Relaxed structures: I4/mcm Hf2Ge(101) on Fm-3m Cu(111)

3 cells of Hf2Ge(101) on 16 of Cu(111), with [10-1] along [2-1-1]; the film is strained by +3.9% and +2.4% in the plane and −1.3% along its normal. The learned potential PET-MAD placed the film on the substrate, for up to three pairs of terminations. DFT then relaxed up to 6 Å on each side of the interface, with the rest of the substrate held and the rest of the film rigid, and the same atoms of each slab alone.

The interface (96 Cu, 18 Ge and 36 Hf atoms), relaxed in r2SCAN+rVV10:
150
Lattice="-7.5718 4.3716 0 -8.8338 -6.5574 0 0 0 35.84" pbc="T T F"
Cu -11.357 -3.648 6.537
Cu -8.833 -3.648 6.537
Cu -6.309 -3.648 6.537
Cu -15.143 -1.462 6.537
Cu -12.619 -1.462 6.537
Cu -10.095 -1.462 6.537
Cu -7.571 -1.462 6.537
Cu -5.047 -1.462 6.537
Cu -2.523 -1.462 6.537
Cu -11.357 0.724 6.537
Cu -8.833 0.724 6.537
Cu -6.309 0.724 6.537
Cu -3.785 0.724 6.537
Cu -1.261 0.724 6.537
Cu -7.571 2.909 6.537
Cu -5.047 2.909 6.537
Cu -8.834 -5.106 8.564
Cu -12.62 -2.92 8.564
Cu -10.096 -2.92 8.564
Cu -7.572 -2.92 8.564
Cu -5.048 -2.92 8.564
Cu -13.882 -0.734 8.564
Cu -11.358 -0.734 8.564
Cu -8.834 -0.734 8.564
Cu -6.31 -0.734 8.564
Cu -3.786 -0.734 8.564
Cu -1.262 -0.734 8.564
Cu -10.096 1.452 8.564
Cu -7.572 1.452 8.564
Cu -5.048 1.452 8.564
Cu -2.524 1.452 8.564
Cu -6.31 3.638 8.564
Cu -12.615 -4.369 10.597
Cu -10.091 -4.369 10.597
Cu -7.567 -4.369 10.597
Cu -16.401 -2.184 10.597
Cu -13.877 -2.184 10.597
Cu -11.353 -2.184 10.597
Cu -8.829 -2.184 10.597
Cu -6.305 -2.184 10.597
Cu -3.781 -2.184 10.597
Cu -12.615 0.002 10.597
Cu -10.091 0.002 10.597
Cu -7.567 0.002 10.597
Cu -5.043 0.002 10.597
Cu -2.519 0.002 10.597
Cu -8.829 2.188 10.597
Cu -6.305 2.188 10.597
Cu -8.819 -3.636 12.649
Cu -5.048 -1.456 12.642
Cu -15.133 -1.435 12.591
Cu -10.074 -1.446 12.626
Cu -11.347 0.728 12.644
Cu -6.318 0.719 12.64
Cu -3.787 0.711 12.582
Cu -1.238 0.705 12.647
Cu -7.573 2.9 12.65
Cu -13.856 -3.636 12.653
Cu -11.351 -3.64 12.657
Cu -6.294 -3.642 12.663
Cu -12.594 -1.475 12.679
Cu -7.567 -1.471 12.678
Cu -2.505 -1.475 12.684
Cu -8.828 0.713 12.669
Cu -10.052 -2.86 14.64
Cu -15.148 -2.825 14.581
Cu -5.008 1.435 14.613
Cu -2.581 1.382 14.572
Cu -8.795 -5.09 14.664
Cu -5.003 -2.899 14.672
Cu -13.879 -0.76 14.661
Cu -11.287 -0.751 14.672
Cu -6.31 -0.744 14.715
Cu -3.778 -0.724 14.672
Cu -10.052 1.418 14.745
Cu -7.578 1.428 14.7
Cu -7.52 -2.954 14.77
Cu -8.786 -0.759 14.777
Cu -1.258 -0.751 14.803
Cu -12.585 -2.962 14.864
Cu -10.271 -4.381 16.379
Cu -6.218 2.344 16.419
Cu -12.586 -0.074 16.537
Cu -3.646 -2.078 16.703
Cu -5.088 0.118 16.695
Cu -8.911 -6.458 16.824
Cu -6.173 -2.2 16.796
Cu -13.891 -2.136 16.844
Cu -8.699 -2.355 16.859
Cu -11.298 -2.183 16.907
Cu -10.031 0.037 16.858
Cu -7.537 -0.036 16.883
Cu -2.561 0.085 16.892
Cu -8.714 2.146 16.954
Cu -12.607 -4.352 17.472
Cu -7.036 -4.238 17.951
Hf -9.813 -4.151 18.759
Hf -11.933 0.874 18.775
Hf -6.368 1.671 18.762
Ge -9.986 -1.371 18.907
Ge -4.458 -0.693 18.852
Ge -15.434 -2.04 18.953
Hf -7.226 -1.75 19.327
Hf -1.71 -0.977 19.341
Hf -12.709 -2.416 19.401
Hf -8.914 0.691 20.557
Hf -3.458 1.41 20.568
Hf -6.836 -4.383 20.696
Ge -9.435 -5.591 21.045
Ge -6.067 0.22 21.019
Ge -11.529 -0.494 21.067
Hf -9.746 -2.725 21.426
Hf -4.248 -2.001 21.391
Hf -6.362 3.114 21.41
Hf -12.717 -2.475 22.681
Hf -7.242 -1.746 22.663
Hf -1.773 -1.024 22.657
Ge -10.927 -4.742 23.039
Ge -7.549 1.09 23.026
Ge -5.433 -3.998 23.068
Hf -10.161 -0.049 23.449
Hf -4.71 0.675 23.437
Hf -8.081 -5.149 23.467
Hf -9.761 -2.71 24.686
Hf -4.293 -1.982 24.686
Hf -6.396 3.119 24.686
Ge -12.377 -3.862 25.098
Ge -6.909 -3.134 25.098
Ge -9.012 1.967 25.098
Hf -12.701 -1.022 25.48
Hf -7.232 -0.294 25.48
Hf -1.764 0.435 25.48
Hf -8.118 -5.114 26.735
Hf -10.221 -0.014 26.735
Hf -4.753 0.715 26.735
Ge -13.895 -2.99 27.106
Ge -8.427 -2.261 27.106
Ge -2.958 -1.532 27.106
Hf -11.018 -3.458 27.56
Hf -5.55 -2.729 27.56
Hf -7.653 2.371 27.56
Hf -12.601 -1.042 28.654
Hf -7.133 -0.313 28.654
Hf -1.664 0.415 28.654
Ge -15.278 -2.094 29.291
Ge -9.809 -1.366 29.291
Ge -4.341 -0.637 29.291
Hf -8.236 -3.75 29.372
Hf -10.339 1.35 29.372
Hf -4.87 2.079 29.372

The strained slab of I4/mcm Hf2Ge(101) alone (18 Ge and 36 Hf atoms), relaxed in r2SCAN+rVV10:
54
Lattice="-7.5718 4.3716 0 -8.8338 -6.5574 0 0 0 24" pbc="T T F"
Hf -9.789 -4.22 6.698
Ge -15.513 -2.156 6.724
Ge -10.045 -1.428 6.725
Ge -4.576 -0.699 6.724
Hf -11.893 0.881 6.698
Hf -6.424 1.609 6.698
Hf -12.731 -2.519 7.405
Hf -7.263 -1.79 7.405
Hf -1.794 -1.062 7.405
Hf -6.788 -4.478 8.491
Hf -8.891 0.623 8.491
Hf -3.423 1.351 8.491
Ge -9.383 -5.673 8.95
Ge -11.486 -0.573 8.95
Ge -6.018 0.156 8.95
Hf -9.693 -2.808 9.311
Hf -4.224 -2.08 9.311
Hf -6.327 3.021 9.311
Hf -12.702 -2.523 10.591
Hf -7.233 -1.794 10.591
Hf -1.765 -1.066 10.591
Ge -10.902 -4.792 10.954
Ge -13.006 0.308 10.954
Ge -7.537 1.037 10.954
Hf -8.065 -5.191 11.377
Hf -10.168 -0.09 11.377
Hf -4.699 0.638 11.377
Hf -9.745 -2.758 12.604
Hf -4.276 -2.029 12.604
Hf -6.379 3.071 12.604
Ge -12.361 -3.91 13.016
Ge -6.893 -3.181 13.016
Ge -8.996 1.919 13.016
Hf -12.684 -1.07 13.398
Hf -7.216 -0.341 13.398
Hf -1.747 0.387 13.398
Hf -8.101 -5.161 14.653
Hf -10.205 -0.061 14.653
Hf -4.736 0.667 14.653
Ge -13.879 -3.037 15.024
Ge -8.41 -2.309 15.024
Ge -2.942 -1.58 15.024
Hf -11.002 -3.505 15.478
Hf -5.533 -2.777 15.478
Hf -7.636 2.324 15.478
Hf -12.585 -1.089 16.572
Hf -7.116 -0.361 16.572
Hf -1.648 0.368 16.572
Ge -15.261 -2.142 17.209
Ge -9.793 -1.413 17.209
Ge -4.324 -0.684 17.209
Hf -8.219 -3.798 17.29
Hf -10.322 1.302 17.29
Hf -4.854 2.031 17.29
